Relaxed structures: F-43m ZnSe(110) on P-1 Nb2Se9(010)

6 cells of ZnSe(110) on 2 of Nb2Se9(010), with [001] along [101]; the film is strained by +3.1% and −0.5% in the plane and −0.6% along its normal. The learned potential PET-MAD placed the film on the substrate, for up to three pairs of terminations. DFT then relaxed up to 6 Å on each side of the interface, with the rest of the substrate held and the rest of the film rigid, and the same atoms of each slab alone.

The interface (24 Nb, 168 Se and 60 Zn atoms), relaxed in r2SCAN+rVV10:
252
Lattice="-7.5689 8.4455 0 -8.8387 -8.4455 0 0 0 57.6" pbc="T T F"
Se -11.124 -5.69 6.847
Se -10.489 2.755 6.847
Se -13.126 -2.942 7.642
Se -4.922 -2.942 7.642
Se -9.073 -5.712 7.952
Se -8.438 2.734 7.952
Nb -10.682 -3.836 8.494
Nb -10.047 4.61 8.494
Se -10.579 -1.28 8.753
Se -2.376 -1.28 8.753
Se -6.278 -3.959 9.291
Se -5.643 4.487 9.291
Se -8.562 -2.669 9.358
Se -14.992 -0.459 9.354
Se -6.789 -0.459 9.354
Se -12.963 0.721 9.442
Se -4.759 0.721 9.442
Se -7.927 5.777 9.358
Nb -12.888 -1.877 10.071
Nb -4.684 -1.877 10.071
Se -11.583 -4.346 10.65
Se -10.948 4.1 10.65
Se -7.773 -5.9 11.537
Se -7.138 2.545 11.537
Se -9.502 1.44 11.631
Se -1.298 1.44 11.631
Nb -14.061 0.196 11.736
Nb -5.857 0.197 11.736
Se -11.856 -1.081 12.427
Se -3.653 -1.081 12.427
Se -13.82 -2.324 12.506
Se -5.616 -2.324 12.506
Se -12.863 2.414 12.498
Se -4.659 2.414 12.498
Se -8.345 -0.38 12.621
Se -7.71 8.066 12.621
Se -10.024 -4.025 13.756
Se -9.39 4.42 13.756
Nb -8.916 -6.406 13.897
Nb -8.281 2.039 13.897
Se -13.91 1.209 14.253
Se -5.706 1.209 14.253
Se -7.989 -4.117 14.868
Se -7.354 4.329 14.868
Se -10.367 1.082 15.213
Se -2.163 1.082 15.213
Se -4.446 -4.244 15.828
Se -3.811 4.202 15.828
Nb -10.075 -5.074 16.184
Nb -9.44 3.372 16.184
Se -8.966 -7.455 16.326
Se -8.332 0.99 16.326
Se -10.011 -2.655 17.46
Se -9.376 5.791 17.46
Se -12.74 -0.711 17.575
Se -4.536 -0.711 17.575
Se -13.062 2.997 17.583
Se -4.858 2.997 17.583
Se -6.5 -1.953 17.654
Se -5.865 6.492 17.654
Se -8.817 -4.473 18.421
Nb -12.512 -3.228 18.367
Nb -4.309 -3.228 18.367
Se -8.182 3.973 18.421
Se -11.228 -5.588 18.556
Se -10.593 2.858 18.556
Se -15.004 1.2 19.794
Se -6.8 1.2 19.794
Se -9.211 0.085 19.929
Se -1.007 0.085 19.929
Nb -13.719 -1.159 19.983
Nb -5.515 -1.159 19.983
Se -11.528 -2.434 20.696
Se -3.324 -2.434 20.696
Se -5.288 -3.677 20.775
Se -12.535 1.061 20.767
Se -4.331 1.061 20.767
Se -4.653 4.769 20.775
Se -8.017 -1.733 20.89
Se -7.382 6.713 20.89
Se -9.696 -5.378 22.024
Se -9.061 3.068 22.024
Nb -8.588 -7.759 22.166
Nb -7.953 0.686 22.166
Se -13.582 -0.144 22.522
Se -5.378 -0.144 22.522
Se -7.661 -5.469 23.137
Se -7.026 2.976 23.137
Se -10.038 -0.271 23.482
Se -1.834 -0.271 23.482
Se -11.686 2.849 24.097
Se -3.483 2.849 24.097
Nb -9.746 -6.426 24.453
Nb -9.111 2.019 24.453
Se -8.003 -0.362 24.594
Se -7.368 8.083 24.594
Se -9.682 -4.007 25.729
Se -9.047 4.438 25.729
Se -12.411 -2.063 25.844
Se -4.207 -2.063 25.844
Se -12.733 1.644 25.852
Se -4.53 1.644 25.852
Se -6.188 -3.271 26.04
Se -5.566 5.173 26.084
Nb -12.171 -4.598 26.616
Nb -11.536 3.843 26.599
Se -8.505 -5.825 26.708
Se -7.85 2.627 26.694
Se -10.243 1.518 26.785
Se -2.066 1.494 26.823
Se -6.316 -0.055 27.856
Se -14.556 -0.013 27.878
Nb -13.239 -2.417 28.347
Nb -5.078 -2.436 28.337
Se -9.338 -1.72 28.586
Se -11.631 -0.374 28.778
Se -12.563 3.352 28.912
Se -11.144 -3.86 28.976
Se -4.339 3.383 28.953
Se -10.565 4.536 29.017
Se -3.505 -0.442 29.25
Se -8.502 6.707 29.164
Se -7.44 -3.141 29.38
Nb -7.51 -0.605 29.92
Se -6.554 5.423 29.877
Nb -15.383 -0.439 30.125
Se -9.291 1.142 30.082
Se -7.698 -6.176 30.614
Se -9.757 -7.317 30.729
Se -12.754 -1.154 30.691
Se -4.935 -1.47 30.805
Se -7.216 1.944 30.775
Se -10.779 -4.157 32.608
Se -11.818 2.79 32.562
Se -8.898 5.657 32.623
Se -7.919 -1.226 32.691
Se -4.709 1.446 32.767
Zn -6.611 -6.208 32.857
Se -14.814 -0.188 32.91
Zn -0.819 -0.447 32.998
Zn -3.598 -3.397 33.057
Zn -10.198 -1.921 33.147
Zn -7.127 1.132 33.07
Zn -4.131 3.673 33.295
Zn -10.887 1.876 34.6
Zn -7.989 4.67 34.644
Zn -9.972 -5.178 34.683
Se -7.548 -4.871 34.7
Zn -7.013 -2.456 34.666
Se -4.623 -2.028 34.768
Zn -13.723 -1.171 34.836
Se -11.353 -0.59 34.758
Zn -4.053 0.396 34.812
Se -1.656 0.834 34.846
Se -8.439 2.23 34.763
Se -5.507 4.931 34.786
Zn -6.608 -5.92 36.716
Se -10.939 -4.146 36.715
Zn -3.674 -3.14 36.745
Zn -10.404 -1.721 36.743
Se -7.98 -1.357 36.678
Se -14.681 0.079 36.726
Zn -7.508 1.086 36.723
Se -11.751 2.884 36.7
Se -8.817 5.714 36.724
Zn -0.689 -0.324 36.762
Se -5.077 1.461 36.76
Zn -4.524 3.865 36.77
Zn -9.991 -5.235 38.709
Se -7.568 -4.85 38.709
Zn -7.045 -2.42 38.709
Se -4.622 -2.035 38.709
Zn -13.776 -1.013 38.709
Se -11.352 -0.627 38.709
Zn -4.099 0.395 38.709
Se -1.676 0.78 38.709
Zn -10.829 1.802 38.709
Se -8.406 2.188 38.709
Zn -7.883 4.618 38.709
Se -5.46 5.003 38.709
Zn -6.626 -5.939 40.693
Se -10.933 -4.146 40.693
Zn -3.68 -3.124 40.693
Zn -10.41 -1.717 40.693
Se -7.987 -1.331 40.693
Zn -0.733 -0.309 40.693
Se -14.718 0.077 40.693
Zn -7.464 1.099 40.693
Se -5.041 1.484 40.693
Se -11.772 2.892 40.693
Zn -4.518 3.914 40.693
Se -8.825 5.707 40.693
Zn -9.991 -5.235 42.677
Se -7.568 -4.85 42.677
Zn -7.045 -2.42 42.677
Se -4.622 -2.035 42.677
Zn -13.776 -1.013 42.677
Se -11.352 -0.627 42.677
Zn -4.099 0.395 42.677
Se -1.676 0.78 42.677
Zn -10.829 1.802 42.677
Se -8.406 2.188 42.677
Zn -7.883 4.618 42.677
Se -5.46 5.003 42.677
Zn -6.626 -5.939 44.661
Se -10.933 -4.146 44.661
Zn -3.68 -3.124 44.661
Zn -10.41 -1.717 44.661
Se -7.987 -1.331 44.661
Zn -0.733 -0.309 44.661
Se -14.718 0.077 44.661
Zn -7.464 1.099 44.661
Se -5.041 1.484 44.661
Se -11.772 2.892 44.661
Zn -4.518 3.914 44.661
Se -8.825 5.707 44.661
Zn -9.987 -5.244 46.621
Zn -7.041 -2.429 46.621
Zn -13.772 -1.022 46.621
Zn -4.095 0.386 46.621
Zn -10.826 1.794 46.621
Zn -7.879 4.609 46.621
Se -7.557 -4.861 46.657
Se -4.611 -2.046 46.657
Se -11.341 -0.638 46.657
Se -1.665 0.769 46.657
Se -8.395 2.177 46.657
Se -5.449 4.992 46.657
Se -10.93 -4.142 48.612
Se -7.984 -1.326 48.612
Se -14.715 0.081 48.612
Se -5.038 1.489 48.612
Se -11.768 2.896 48.612
Se -8.822 5.712 48.612
Zn -6.626 -5.931 48.694
Zn -3.679 -3.116 48.694
Zn -10.41 -1.708 48.694
Zn -0.733 -0.301 48.694
Zn -7.464 1.107 48.694
Zn -4.518 3.922 48.694
Zn -9.719 -5.555 50.128
Zn -6.773 -2.74 50.128
Zn -13.503 -1.333 50.128
Zn -3.826 0.075 50.128
Zn -10.557 1.482 50.128
Zn -7.611 4.298 50.128
Se -7.491 -4.941 50.741
Se -4.545 -2.126 50.741
Se -11.276 -0.718 50.741
Se -1.599 0.69 50.741
Se -8.329 2.097 50.741
Se -5.383 4.912 50.741

The strained slab of F-43m ZnSe(110) alone (60 Se and 60 Zn atoms), relaxed in r2SCAN+rVV10:
120
Lattice="-7.5689 8.4455 0 -8.8387 -8.4455 0 0 0 32" pbc="T T F"
Se -10.864 -4.241 6.944
Se -7.918 -1.426 6.944
Se -14.649 -0.017 6.946
Se -4.97 1.39 6.943
Se -11.703 2.798 6.944
Se -8.756 5.613 6.944
Zn -10.147 -2.04 7.558
Zn -7.2 0.775 7.559
Zn -13.932 2.183 7.557
Zn -4.255 3.591 7.557
Zn -10.986 4.999 7.557
Zn -8.04 7.814 7.557
Zn -9.998 -5.228 8.993
Zn -7.051 -2.413 8.993
Zn -13.782 -1.006 8.994
Zn -4.105 0.402 8.993
Zn -10.836 1.81 8.994
Zn -7.89 4.625 8.993
Se -7.573 -4.849 9.074
Se -4.627 -2.034 9.074
Se -11.357 -0.626 9.075
Se -1.68 0.782 9.074
Se -8.412 2.189 9.075
Se -5.466 5.004 9.074
Se -10.93 -4.158 11.029
Se -7.983 -1.343 11.029
Se -14.715 0.065 11.029
Se -5.037 1.472 11.029
Se -11.768 2.88 11.03
Se -8.822 5.695 11.029
Zn -6.627 -5.947 11.066
Zn -3.68 -3.132 11.066
Zn -10.411 -1.725 11.066
Zn -0.735 -0.317 11.066
Zn -7.465 1.09 11.066
Zn -4.519 3.906 11.066
Zn -9.999 -5.234 13.025
Se -7.576 -4.848 13.024
Zn -7.053 -2.418 13.025
Se -4.63 -2.033 13.024
Zn -13.784 -1.011 13.025
Se -11.361 -0.625 13.024
Zn -4.107 0.397 13.025
Se -1.684 0.782 13.024
Zn -10.838 1.804 13.025
Se -8.415 2.19 13.024
Zn -7.891 4.619 13.025
Se -5.468 5.005 13.024
Zn -6.634 -5.937 15.009
Se -10.942 -4.144 15.008
Zn -3.688 -3.122 15.009
Zn -10.419 -1.715 15.009
Se -7.995 -1.329 15.008
Zn -0.742 -0.307 15.009
Se -14.726 0.078 15.008
Zn -7.472 1.1 15.009
Se -5.049 1.486 15.008
Se -11.78 2.894 15.008
Zn -4.526 3.916 15.009
Se -8.834 5.709 15.008
Zn -9.999 -5.234 16.993
Se -7.576 -4.848 16.992
Zn -7.053 -2.418 16.993
Se -4.63 -2.033 16.992
Zn -13.784 -1.011 16.993
Se -11.361 -0.625 16.992
Zn -4.107 0.397 16.993
Se -1.684 0.782 16.992
Zn -10.838 1.804 16.993
Se -8.415 2.19 16.992
Zn -7.891 4.619 16.993
Se -5.468 5.005 16.992
Zn -6.634 -5.937 18.977
Se -10.942 -4.144 18.977
Zn -3.688 -3.122 18.977
Zn -10.419 -1.715 18.977
Se -7.995 -1.329 18.977
Zn -0.742 -0.307 18.977
Se -14.726 0.078 18.977
Zn -7.472 1.1 18.977
Se -5.049 1.486 18.977
Se -11.78 2.894 18.977
Zn -4.526 3.916 18.977
Se -8.834 5.709 18.977
Zn -9.996 -5.242 20.936
Zn -7.05 -2.427 20.936
Zn -13.78 -1.02 20.936
Zn -4.103 0.388 20.936
Zn -10.834 1.796 20.936
Zn -7.888 4.611 20.936
Se -7.565 -4.859 20.973
Se -4.619 -2.044 20.973
Se -11.35 -0.636 20.973
Se -1.673 0.771 20.973
Se -8.403 2.179 20.973
Se -5.457 4.994 20.973
Se -10.939 -4.14 22.928
Se -7.992 -1.324 22.928
Se -14.723 0.083 22.928
Se -5.046 1.491 22.928
Se -11.777 2.898 22.928
Se -8.831 5.713 22.928
Zn -6.634 -5.929 23.009
Zn -3.688 -3.114 23.009
Zn -10.418 -1.706 23.009
Zn -0.742 -0.299 23.009
Zn -7.472 1.109 23.009
Zn -4.526 3.924 23.009
Zn -9.727 -5.553 24.444
Zn -6.781 -2.738 24.444
Zn -13.512 -1.331 24.444
Zn -3.835 0.077 24.444
Zn -10.565 1.484 24.444
Zn -7.619 4.3 24.444
Se -7.5 -4.939 25.057
Se -4.553 -2.124 25.057
Se -11.284 -0.716 25.057
Se -1.607 0.691 25.057
Se -8.338 2.099 25.057
Se -5.392 4.914 25.057
